Relaxed structures: TiPt2Ga

In TiPt2Ga, one Ga atom in 8 was replaced by Al, Zn or Ge. All runs used one cell of 32 atoms, in which the atoms and the lattice relaxed.

TiPt2Ga (Pmmn), relaxed in HSE06:
{"group": "Pmmn", "origin": 2, "cell": {"a": 4.634, "b": 5.52, "c": 4.673}, "sites": [["Ga", "2b", 0.25, 0.75, 0.3017], ["Pt", "4e", 0.25, 0.5021, 0.8054], ["Ti", "2a", 0.25, 0.25, 0.3083]]}

Al substituting for Ga in TiPt2Ga (Pmmn), 1 in 8, relaxed in r2SCAN:
{"group": "Imm2", "cell": {"a": 9.233, "b": 11.037, "c": 9.427}, "sites": [["Al", "2a", 0, 0, 0.8969], ["Ga", "2a", 0, 0, 0.4006], ["Ga", "2b", 0, 0.5, 0.4007], ["Ga", "2b", 0, 0.5, 0.9015], ["Ga", "8e", 0.2498, 0.2498, 0.5992], ["Pt", "4d", 0, 0.124, 0.1492], ["Pt", "4d", 0, 0.1245, 0.6542], ["Pt", "4d", 0, 0.3755, 0.155], ["Pt", "4d", 0, 0.3757, 0.6532], ["Pt", "8e", 0.2468, 0.1251, 0.8472], ["Pt", "8e", 0.2486, 0.1256, 0.3468], ["Ti", "4c", 0.2491, 0.5, 0.5948], ["Ti", "4c", 0.2496, 0, 0.5947], ["Ti", "4d", 0, 0.2503, 0.4061], ["Ti", "4d", 0, 0.2525, 0.9066]]}

Al substituting for Ga in TiPt2Ga (Pmmn), 1 in 8, relaxed in PBEsol:
{"group": "Imm2", "cell": {"a": 9.167, "b": 10.967, "c": 9.405}, "sites": [["Al", "2a", 0, 0, 0.899], ["Ga", "2a", 0, 0, 0.403], ["Ga", "2b", 0, 0.5, 0.403], ["Ga", "2b", 0, 0.5, 0.9038], ["Ga", "8e", 0.2499, 0.2498, 0.5969], ["Pt", "4d", 0, 0.124, 0.1512], ["Pt", "4d", 0, 0.1246, 0.6557], ["Pt", "4d", 0, 0.3755, 0.1567], ["Pt", "4d", 0, 0.3756, 0.6551], ["Pt", "8e", 0.2471, 0.1251, 0.8456], ["Pt", "8e", 0.2487, 0.1256, 0.345], ["Ti", "4c", 0.249, 0.5, 0.5929], ["Ti", "4c", 0.2497, 0, 0.5927], ["Ti", "4d", 0, 0.2503, 0.408], ["Ti", "4d", 0, 0.2525, 0.9085]]}

Al substituting for Ga in TiPt2Ga (Pmmn), 1 in 8, relaxed in HSE06:
{"group": "Imm2", "cell": {"a": 9.254, "b": 11.049, "c": 9.349}, "sites": [["Al", "2a", 0, 0, 0.8969], ["Ga", "2a", 0, 0, 0.4001], ["Ga", "2b", 0, 0.5, 0.4005], ["Ga", "2b", 0, 0.5, 0.9013], ["Ga", "8e", 0.2498, 0.2499, 0.5995], ["Pt", "4d", 0, 0.1236, 0.1492], ["Pt", "4d", 0, 0.1238, 0.6537], ["Pt", "4d", 0, 0.3759, 0.1542], ["Pt", "4d", 0, 0.3761, 0.6527], ["Pt", "8e", 0.247, 0.1256, 0.8476], ["Pt", "8e", 0.249, 0.1262, 0.3475], ["Ti", "4c", 0.2496, 0, 0.5965], ["Ti", "4c", 0.2496, 0.5, 0.5967], ["Ti", "4d", 0, 0.2503, 0.4041], ["Ti", "4d", 0, 0.2517, 0.9044]]}

Zn substituting for Ga in TiPt2Ga (Pmmn), 1 in 8, relaxed in r2SCAN:
{"group": "Imm2", "cell": {"a": 9.233, "b": 11.041, "c": 9.401}, "sites": [["Ga", "2a", 0, 0, 0.4011], ["Ga", "2b", 0, 0.5, 0.4017], ["Ga", "2b", 0, 0.5, 0.9018], ["Ga", "8e", 0.2499, 0.2497, 0.0982], ["Pt", "4d", 0, 0.124, 0.6542], ["Pt", "4d", 0, 0.1245, 0.1535], ["Pt", "4d", 0, 0.3757, 0.1535], ["Pt", "4d", 0, 0.376, 0.6533], ["Pt", "8e", 0.2491, 0.1257, 0.8458], ["Pt", "8e", 0.2493, 0.3744, 0.8467], ["Ti", "4c", 0.2483, 0, 0.0912], ["Ti", "4c", 0.249, 0, 0.5935], ["Ti", "4d", 0, 0.2487, 0.9069], ["Ti", "4d", 0, 0.2501, 0.4082], ["Zn", "2a", 0, 0, 0.9043]]}

Zn substituting for Ga in TiPt2Ga (Pmmn), 1 in 8, relaxed in PBEsol:
{"group": "Imm2", "cell": {"a": 9.168, "b": 10.967, "c": 9.378}, "sites": [["Ga", "2a", 0, 0, 0.4037], ["Ga", "2b", 0, 0.5, 0.4041], ["Ga", "2b", 0, 0.5, 0.9041], ["Ga", "8e", 0.2499, 0.2497, 0.0959], ["Pt", "4d", 0, 0.1241, 0.6559], ["Pt", "4d", 0, 0.1244, 0.1551], ["Pt", "4d", 0, 0.3757, 0.1554], ["Pt", "4d", 0, 0.376, 0.6551], ["Pt", "8e", 0.2491, 0.1257, 0.8441], ["Pt", "8e", 0.2494, 0.3744, 0.8447], ["Ti", "4c", 0.2484, 0, 0.0893], ["Ti", "4c", 0.2492, 0, 0.5913], ["Ti", "4d", 0, 0.2488, 0.9091], ["Ti", "4d", 0, 0.2501, 0.4101], ["Zn", "2a", 0, 0, 0.9065]]}

Zn substituting for Ga in TiPt2Ga (Pmmn), 1 in 8, relaxed in HSE06:
{"group": "Imm2", "cell": {"a": 9.241, "b": 11.053, "c": 9.343}, "sites": [["Ga", "2a", 0, 0, 0.4006], ["Ga", "2b", 0, 0.5, 0.4011], ["Ga", "2b", 0, 0.5, 0.9014], ["Ga", "8e", 0.2497, 0.2497, 0.0987], ["Pt", "4d", 0, 0.1239, 0.653], ["Pt", "4d", 0, 0.1245, 0.1536], ["Pt", "4d", 0, 0.3759, 0.1528], ["Pt", "4d", 0, 0.3763, 0.6526], ["Pt", "8e", 0.249, 0.3742, 0.8474], ["Pt", "8e", 0.2494, 0.1261, 0.8464], ["Ti", "4c", 0.2481, 0, 0.0936], ["Ti", "4c", 0.249, 0, 0.5958], ["Ti", "4d", 0, 0.2485, 0.9043], ["Ti", "4d", 0, 0.2502, 0.406], ["Zn", "2a", 0, 0, 0.9036]]}

Ge substituting for Ga in TiPt2Ga (Pmmn), 1 in 8, relaxed in r2SCAN:
{"group": "Imm2", "cell": {"a": 9.242, "b": 10.99, "c": 9.481}, "sites": [["Ga", "2a", 0, 0, 0.4007], ["Ga", "2b", 0, 0.5, 0.4018], ["Ga", "2b", 0, 0.5, 0.9011], ["Ga", "8e", 0.2494, 0.2497, 0.099], ["Ge", "2a", 0, 0, 0.8969], ["Pt", "4d", 0, 0.1253, 0.6516], ["Pt", "4d", 0, 0.1253, 0.1577], ["Pt", "4d", 0, 0.3749, 0.6534], ["Pt", "4d", 0, 0.3753, 0.151], ["Pt", "8e", 0.2458, 0.3742, 0.3468], ["Pt", "8e", 0.2482, 0.3746, 0.8477], ["Ti", "4c", 0.2491, 0, 0.0953], ["Ti", "4c", 0.2498, 0.5, 0.0938], ["Ti", "4d", 0, 0.246, 0.9051], ["Ti", "4d", 0, 0.25, 0.4049]]}

Ge substituting for Ga in TiPt2Ga (Pmmn), 1 in 8, relaxed in PBEsol:
{"group": "Imm2", "cell": {"a": 9.173, "b": 10.923, "c": 9.456}, "sites": [["Ga", "2a", 0, 0, 0.4033], ["Ga", "2b", 0, 0.5, 0.4042], ["Ga", "2b", 0, 0.5, 0.9037], ["Ga", "8e", 0.2495, 0.2495, 0.0964], ["Ge", "2a", 0, 0, 0.9001], ["Pt", "4d", 0, 0.1251, 0.6537], ["Pt", "4d", 0, 0.1253, 0.1595], ["Pt", "4d", 0, 0.3749, 0.6553], ["Pt", "4d", 0, 0.3753, 0.1528], ["Pt", "8e", 0.2461, 0.3742, 0.3445], ["Pt", "8e", 0.2482, 0.3746, 0.8459], ["Ti", "4c", 0.2489, 0, 0.0931], ["Ti", "4c", 0.2499, 0, 0.5918], ["Ti", "4d", 0, 0.2457, 0.9074], ["Ti", "4d", 0, 0.2502, 0.4072]]}

Ge substituting for Ga in TiPt2Ga (Pmmn), 1 in 8, relaxed in HSE06:
{"group": "Imm2", "cell": {"a": 9.256, "b": 11.003, "c": 9.405}, "sites": [["Ga", "2a", 0, 0, 0.4001], ["Ga", "2b", 0, 0.5, 0.4011], ["Ga", "2b", 0, 0.5, 0.8998], ["Ga", "8e", 0.2495, 0.25, 0.0998], ["Ge", "2a", 0, 0, 0.8964], ["Pt", "4d", 0, 0.1249, 0.1556], ["Pt", "4d", 0, 0.125, 0.6509], ["Pt", "4d", 0, 0.375, 0.6525], ["Pt", "4d", 0, 0.3757, 0.1511], ["Pt", "8e", 0.2468, 0.3741, 0.3481], ["Pt", "8e", 0.2491, 0.3743, 0.8484], ["Ti", "4c", 0.2493, 0.5, 0.0963], ["Ti", "4c", 0.25, 0, 0.0981], ["Ti", "4d", 0, 0.2472, 0.9025], ["Ti", "4d", 0, 0.2499, 0.4018]]}
